Relaxed crystal structures

BiFe3O6 (P63/mcm), relaxed in r2SCAN+U+rVV10:
{"group": "P6_3/mcm", "cell": {"a": 5.007, "c": 11.59}, "sites": [["Bi", "2b", 0, 0, 0], ["Fe", "6g", 0.3392, 0, 0.25], ["O", "12k", 0.3257, 0, 0.6477]]}

BiFe3O6 (R-3), relaxed in r2SCAN+U+rVV10:
{"group": "R-3", "cell": {"a": 5.104, "c": 32.904}, "sites": [["Bi", "6c", 0, 0, 0.1992], ["Fe", "6c", 0, 0, 0.3232], ["Fe", "6c", 0, 0, 0.0638], ["Fe", "6c", 0, 0, 0.4083], ["O", "18f", 0.644, 0.6693, 0.0346], ["O", "18f", 0.6797, -0.0166, 0.1037]]}

BiFe3O6 (Pna21), relaxed in r2SCAN+U+rVV10:
{"group": "Pna2_1", "cell": {"a": 5.355, "b": 8.829, "c": 10.141}, "sites": [["Bi", "4a", 0.6634, 0.0703, 0.8], ["Fe", "4a", 0.2381, 0.1398, 0.5787], ["Fe", "4a", 0.1221, 0.1494, 0.0343], ["Fe", "4a", 0.8135, 0.1624, 0.3231], ["O", "4a", 0.9785, 0.3436, 0.4208], ["O", "4a", 0.4936, 0.4711, 0.4534], ["O", "4a", 0.6712, 1.0215, 0.1936], ["O", "4a", 0.1354, 0.1581, 0.2185], ["O", "4a", 0.9616, 0.2243, 0.6719], ["O", "4a", 0.4219, 0.2012, 0.9576]]}

LaFe3O6 (Pna21), relaxed in r2SCAN+U+rVV10:
{"group": "Pna2_1", "cell": {"a": 5.382, "b": 8.947, "c": 10.117}, "sites": [["La", "4a", 0.667, 0.0771, 0.8], ["Fe", "4a", 0.231, 0.1423, 0.5729], ["Fe", "4a", 0.1, 0.1491, 0.0347], ["Fe", "4a", 0.8114, 0.1634, 0.3174], ["O", "4a", 0.9846, 0.3396, 0.4197], ["O", "4a", 0.4936, 0.4719, 0.4474], ["O", "4a", 0.6889, 1.0222, 0.1832], ["O", "4a", 0.138, 0.1618, 0.2167], ["O", "4a", 0.9518, 0.2224, 0.6685], ["O", "4a", 0.3836, 0.2172, 0.95]]}

BiFe3O6 (Pc), relaxed in r2SCAN+U+rVV10:
{"group": "Pc", "cell": {"a": 30.983, "b": 5.255, "c": 5.498, "beta": 92.77}, "sites": [["Bi", "2a", 0, 0.753, 0], ["Bi", "2a", 0.1331, 0.2455, 0.5353], ["Bi", "2a", 0.2672, 0.7516, 0.0722], ["Bi", "2a", 0.3991, 0.2405, 0.6205], ["Fe", "2a", 0.0619, 0.745, 0.566], ["Fe", "2a", 0.1944, 0.2495, 0.1061], ["Fe", "2a", 0.3292, 0.7438, 0.6439], ["Fe", "2a", 0.4607, 0.2478, 0.1849], ["Fe", "2a", 0.5269, 0.7485, 0.093], ["Fe", "2a", 0.5752, 0.7554, 0.6481], ["Fe", "2a", 0.6437, 0.2524, 0.5576], ["Fe", "2a", 0.6909, 0.2519, 0.1121], ["Fe", "2a", 0.7596, 0.7507, 0.0186], ["Fe", "2a", 0.8065, 0.7532, 0.5728], ["Fe", "2a", 0.8756, 0.2547, 0.4818], ["Fe", "2a", 0.9235, 0.2555, 0.0437], ["O", "2a", 0.986, 0.1807, 0.0846], ["O", "2a", 0.0459, 0.5241, 0.2981], ["O", "2a", 0.0613, 0.0424, 0.3652], ["O", "2a", 0.1248, 0.6809, 0.6189], ["O", "2a", 0.1789, 0.0382, 0.8271], ["O", "2a", 0.195, 0.5651, 0.9282], ["O", "2a", 0.2575, 0.1864, 0.1572], ["O", "2a", 0.3131, 0.532, 0.3686], ["O", "2a", 0.3285, 0.0516, 0.4531], ["O", "2a", 0.3924, 0.6762, 0.7007], ["O", "2a", 0.4407, 0.0378, 0.9134], ["O", "2a", 0.4671, 0.5856, 1.0384], ["O", "2a", 0.517, 0.0942, 0.2301], ["O", "2a", 0.5494, 0.5551, 0.3729], ["O", "2a", 0.5862, 0.1012, 0.5159], ["O", "2a", 0.6311, 0.5966, 0.6897], ["O", "2a", 0.6664, 0.0546, 0.8354], ["O", "2a", 0.7019, 0.5972, -0.0245], ["O", "2a", 0.7471, 0.0949, 0.1529], ["O", "2a", 0.7819, 0.5543, 0.2967], ["O", "2a", 0.8184, 0.0974, 0.4385], ["O", "2a", 0.8621, 0.5979, 0.6098], ["O", "2a", 0.9019, 0.0546, 0.755], ["O", "2a", 0.9313, 0.5845, 0.884]]}

BiFe3O6 (P212121), relaxed in r2SCAN+U+rVV10:
{"group": "P2_12_12_1", "cell": {"a": 9.856, "b": 8.88, "c": 10.716}, "sites": [["Bi", "4a", 0.8535, 0.2852, 0.6765], ["Bi", "4a", 0.8375, 0.8908, 0.6713], ["Fe", "4a", 0.3467, 0.0799, 0.021], ["Fe", "4a", 0.3782, 0.4143, 0.0482], ["Fe", "4a", 0.359, 0.751, 0.0326], ["Fe", "4a", 0.4028, 0.0841, 0.6755], ["Fe", "4a", 0.404, 0.418, 0.6055], ["Fe", "4a", 0.4017, 0.7523, 0.6543], ["O", "4a", 0.233, 0.0782, 0.1945], ["O", "4a", 0.2211, 0.4233, 0.1868], ["O", "4a", 0.2236, 0.7434, 0.1858], ["O", "4a", 0.278, 0.0891, 0.4892], ["O", "4a", 0.2528, 0.4222, 0.4783], ["O", "4a", 0.2705, 0.7456, 0.4917], ["O", "4a", 0.4587, 0.0869, 0.8593], ["O", "4a", 0.4798, 0.4177, 0.8918], ["O", "4a", 0.461, 0.7508, 0.8558], ["O", "4a", 0.5384, 0.0918, 0.3684], ["O", "4a", 0.5151, 0.4176, 0.4343], ["O", "4a", 0.5385, 0.7329, 0.3779]]}

BiFe3O6 (P212121), relaxed in r2SCAN+U+rVV10:
{"group": "P2_12_12_1", "cell": {"a": 9.351, "b": 8.905, "c": 10.909}, "sites": [["Bi", "4a", 0.7566, 0.3881, 0.9009], ["Bi", "4a", 0.7549, 0.7788, 0.8979], ["Fe", "4a", 0.4121, 0.0814, 0.3588], ["Fe", "4a", 0.4125, 0.4177, 0.3494], ["Fe", "4a", 0.4168, 0.7502, 0.3593], ["Fe", "4a", 0.4534, 0.0783, 0.8652], ["Fe", "4a", 0.423, 0.4166, 0.8766], ["Fe", "4a", 0.4304, 0.7486, 0.8584], ["O", "4a", 0.202, 0.083, 0.3947], ["O", "4a", 0.2089, 0.4133, 0.4084], ["O", "4a", 0.2059, 0.7558, 0.4065], ["O", "4a", 0.1134, 0.0853, 0.7291], ["O", "4a", 0.1143, 0.4126, 0.7285], ["O", "4a", 0.1155, 0.7531, 0.7289], ["O", "4a", 0.5178, 0.0817, 0.0371], ["O", "4a", 0.5325, 0.4164, 0.03], ["O", "4a", 0.5275, 0.7511, 0.0314], ["O", "4a", 0.4248, 0.0838, 0.6803], ["O", "4a", 0.4159, 0.4107, 0.6858], ["O", "4a", 0.4205, 0.753, 0.6759]]}

BiFe3O6 (P21/c), relaxed in r2SCAN+U+rVV10:
{"group": "P2_1/n", "cell": {"a": 9.842, "b": 10.922, "c": 8.895, "beta": 107.97}, "sites": [["Bi", "4e", 0.7559, 0.6484, 0.3075], ["Bi", "4e", 0.7524, 0.6476, 0.6944], ["Fe", "4e", 0.4193, 0.1088, 0.2244], ["Fe", "4e", 0.4036, 0.1, 0.5501], ["Fe", "4e", 0.4174, 0.109, 0.8908], ["Fe", "4e", 0.4325, 0.6117, 0.2287], ["Fe", "4e", 0.4236, 0.6224, 0.5573], ["Fe", "4e", 0.4492, 0.6173, 0.9018], ["O", "4e", 0.2083, 0.1514, 0.1567], ["O", "4e", 0.201, 0.151, 0.4844], ["O", "4e", 0.2059, 0.1538, 0.8146], ["O", "4e", 0.1102, 0.48, 0.125], ["O", "4e", 0.1175, 0.4769, 0.4579], ["O", "4e", 0.1146, 0.4797, 0.7833], ["O", "4e", 0.5287, 0.7813, 0.261], ["O", "4e", 0.5359, 0.7793, 0.5934], ["O", "4e", 0.517, 0.7857, 0.9207], ["O", "4e", 0.4211, 0.4287, 0.2291], ["O", "4e", 0.4146, 0.4326, 0.5528], ["O", "4e", 0.4225, 0.4326, 0.8854]]}

BiFe3O6 (Pc), relaxed in r2SCAN+U+rVV10:
{"group": "Pc", "cell": {"a": 7.6, "b": 21.344, "c": 5.513, "beta": 93.24}, "sites": [["Bi", "2a", 0.987, 0.0699, 0.526], ["Bi", "2a", 0.4967, 0.0692, 0.5263], ["Bi", "2a", 0.9866, 0.196, 0.0439], ["Bi", "2a", 0.4896, 0.1966, 0.0287], ["Fe", "2a", 0.2131, 0.0639, 0.0706], ["Fe", "2a", 0.7166, 0.0665, 0.0669], ["Fe", "2a", 0.2141, 0.2063, 0.5893], ["Fe", "2a", 0.713, 0.2031, 0.5736], ["Fe", "2a", -0.0012, 0.326, 0.5183], ["Fe", "2a", 0.5051, 0.3238, 0.5234], ["Fe", "2a", 0.2126, 0.3291, 0.1014], ["Fe", "2a", 0.7167, 0.3274, 0.1007], ["Fe", "2a", 0.0007, 0.4421, 0.0206], ["Fe", "2a", 0.4992, 0.4428, 0.0235], ["Fe", "2a", 0.218, 0.441, 0.6037], ["Fe", "2a", 0.7159, 0.4435, 0.6074], ["O", "2a", 0.9639, 0.0486, 0.1183], ["O", "2a", 0.4587, 0.0833, 0.1224], ["O", "2a", 0.1578, 0.1289, 0.8228], ["O", "2a", 0.6697, -0.0006, 0.8364], ["O", "2a", 0.2391, 0.0162, 0.4035], ["O", "2a", 0.746, 0.129, 0.3655], ["O", "2a", 0.9555, 0.236, 0.6219], ["O", "2a", 0.4552, 0.1795, 0.6066], ["O", "2a", 0.1526, 0.1425, 0.3362], ["O", "2a", 0.6303, 0.2594, 0.3142], ["O", "2a", 0.2382, 0.2476, 0.9399], ["O", "2a", 0.7376, 0.1405, 0.8555], ["O", "2a", 0.9603, 0.2993, 0.1626], ["O", "2a", 0.457, 0.3607, 0.1616], ["O", "2a", 0.1069, 0.3707, 0.8056], ["O", "2a", 0.6238, 0.2763, 0.8171], ["O", "2a", 0.2634, 0.2883, 0.4491], ["O", "2a", 0.7633, 0.3629, 0.4717], ["O", "2a", 0.9554, 0.4779, 0.6654], ["O", "2a", 0.4558, 0.4045, 0.6652], ["O", "2a", 0.1126, 0.3994, 0.3133], ["O", "2a", 0.6046, 0.4864, 0.3149], ["O", "2a", 0.2611, 0.4773, 0.9621], ["O", "2a", 0.7596, 0.4087, 0.9642]]}

BiFe3O6 (C2/c), relaxed in r2SCAN+U+rVV10:
{"group": "C2/c", "cell": {"a": 10.498, "b": 8.807, "c": 5.518, "beta": 102.71}, "sites": [["Bi", "4e", 0, 0.3041, 0.25], ["Fe", "4e", 0, 0.9077, 0.25], ["Fe", "8f", 0.2841, 0.1023, 0.2189], ["O", "8f", 0.0981, 0.0954, 0.1185], ["O", "8f", 0.3779, 0.2719, 0.3594], ["O", "8f", 0.3523, 0.0459, 0.9515]]}

BiFe3O6 (Pm), relaxed in r2SCAN+U+rVV10:
{"group": "Pm", "cell": {"a": 8.092, "b": 6.07, "c": 8.195, "beta": 88.82}, "sites": [["Fe", "1a", 0.22, 0, 0.18], ["Bi", "1a", 0.7907, 0, 0.815], ["Bi", "1a", 0.2823, 0, 0.6628], ["Bi", "1a", 0.6445, 0, 0.3165], ["Fe", "2c", 0.4678, 0.2611, -0.0157], ["Fe", "2c", -0.0318, 0.2578, 0.4695], ["Fe", "1b", 0.3242, 0.5, 0.329], ["Fe", "1b", 0.6216, 0.5, 0.6505], ["Fe", "1b", 0.1164, 0.5, 0.8133], ["Fe", "1b", 0.8168, 0.5, 0.1427], ["O", "1b", -0.0466, 0.5, -0.0342], ["O", "1b", 0.4595, 0.5, 0.5012], ["O", "2c", 0.3579, 0.2421, 0.2067], ["O", "2c", 0.5979, 0.2365, 0.7763], ["O", "2c", 0.0979, 0.2402, 0.6821], ["O", "2c", 0.8288, 0.2398, 0.2709], ["O", "1b", 0.0994, 0.5, 0.3761], ["O", "1b", 0.8366, 0.5, 0.5707], ["O", "1b", 0.3294, 0.5, 0.8961], ["O", "1b", 0.6012, 0.5, 0.0717], ["O", "1a", 0.1183, 0, 0.3902], ["O", "1a", 0.8228, 0, 0.5508], ["O", "1a", 0.2927, 0, 0.9377], ["O", "1a", 0.6113, 0, 0.0518]]}

BiFe3O6 (Pna21), relaxed in r2SCAN+U:
{"group": "Pna2_1", "cell": {"a": 5.38, "b": 8.871, "c": 10.168}, "sites": [["Bi", "4a", 0.6606, 0.0685, 0.8], ["Fe", "4a", 0.2384, 0.1399, 0.5796], ["Fe", "4a", 0.1237, 0.1495, 0.0334], ["Fe", "4a", 0.8154, 0.1626, 0.3232], ["O", "4a", 0.9759, 0.3442, 0.4193], ["O", "4a", 0.4927, 0.4708, 0.4546], ["O", "4a", 0.6732, 0.0203, 0.1958], ["O", "4a", 0.1342, 0.1588, 0.2174], ["O", "4a", 0.9658, 0.2275, 0.6713], ["O", "4a", 0.4255, 0.1994, 0.9584]]}

BiFe3O6 (Pc), relaxed in r2SCAN+U:
{"group": "Pc", "cell": {"a": 30.849, "b": 5.233, "c": 5.553, "beta": 92.81}, "sites": [["Bi", "2a", 0, 0.7461, 0.115], ["Bi", "2a", 0.1334, 0.2477, 0.5407], ["Bi", "2a", 0.2668, 0.7503, 0.1911], ["Bi", "2a", 0.3985, 0.2389, 0.614], ["Fe", "2a", 0.0619, 0.7503, 0.5779], ["Fe", "2a", 0.1949, 0.2502, 0.1143], ["Fe", "2a", 0.3289, 0.7457, 0.6504], ["Fe", "2a", 0.4607, 0.2491, 0.1755], ["Fe", "2a", 0.5275, 0.7487, 0.0811], ["Fe", "2a", 0.5759, 0.7544, 0.6364], ["Fe", "2a", 0.6449, 0.2521, 0.5442], ["Fe", "2a", 0.6924, 0.2512, 0.0993], ["Fe", "2a", 0.7616, 0.7497, 0.0045], ["Fe", "2a", 0.8086, 0.754, 0.5593], ["Fe", "2a", 0.8784, 0.2572, 0.4666], ["Fe", "2a", 0.9262, 0.254, 0.0374], ["O", "2a", 0.989, 0.1647, 0.0293], ["O", "2a", 0.0469, 0.451, 0.3647], ["O", "2a", 0.0637, 0.937, 0.2668], ["O", "2a", 0.1253, 0.6721, 0.621], ["O", "2a", 0.18, 0.0496, 0.8194], ["O", "2a", 0.1968, 0.5683, 0.9323], ["O", "2a", 0.2585, 0.1729, 0.1051], ["O", "2a", 0.3132, 0.4516, 0.4362], ["O", "2a", 0.3303, 0.9352, 0.3358], ["O", "2a", 0.3926, 0.6652, 0.6936], ["O", "2a", 0.4408, 0.047, 0.8987], ["O", "2a", 0.4677, 0.5884, 0.0286], ["O", "2a", 0.5175, 0.0952, 0.2181], ["O", "2a", 0.5505, 0.5559, 0.3604], ["O", "2a", 0.5872, 0.1004, 0.5037], ["O", "2a", 0.6325, 0.5968, 0.6774], ["O", "2a", 0.6681, 0.0554, 0.822], ["O", "2a", 0.7037, 0.5969, 0.9629], ["O", "2a", 0.7493, 0.0949, 0.1397], ["O", "2a", 0.7843, 0.5554, 0.2831], ["O", "2a", 0.8211, 0.0976, 0.4248], ["O", "2a", 0.8648, 0.5985, 0.5972], ["O", "2a", 0.9052, 0.0577, 0.7385], ["O", "2a", 0.9351, 0.5831, 0.8693]]}

BiFe3O6 (Pna21), relaxed in r2SCAN+U+rVV10:
{"group": "Pna2_1", "cell": {"a": 5.284, "b": 9.004, "c": 10.239}, "sites": [["Bi", "4a", 0.1784, 0.1343, 0.572], ["Fe", "4a", 0.6912, 0.0182, 0.7875], ["Fe", "4a", 0.2003, 0.1598, -0.0205], ["Fe", "4a", 0.8053, 0.1615, 0.2811], ["O", "4a", 0.9644, 0.3245, 0.3762], ["O", "4a", 0.4694, 0.5033, 0.3901], ["O", "4a", 0.6148, 0.0142, 0.1875], ["O", "4a", 0.1224, 0.1482, 0.1642], ["O", "4a", 0.8215, 0.1691, 0.6761], ["O", "4a", 0.5408, 0.159, 0.9271]]}

BiFe3O6 (Pbcm), relaxed in r2SCAN+U+rVV10:
{"group": "Pbcm", "cell": {"a": 5.022, "b": 7.094, "c": 12.588}, "sites": [["Bi", "4d", 0.0317, 0.1363, 0.25], ["Fe", "4a", 0, 0, 0], ["Fe", "8e", 0.4886, 0.6582, 0.6044], ["O", "4c", 0.7961, 0.25, 0], ["O", "4d", 0.3485, 0.8075, 0.25], ["O", "8e", 0.1598, 0.06, 0.6394], ["O", "8e", 0.333, 0.095, 0.075]]}
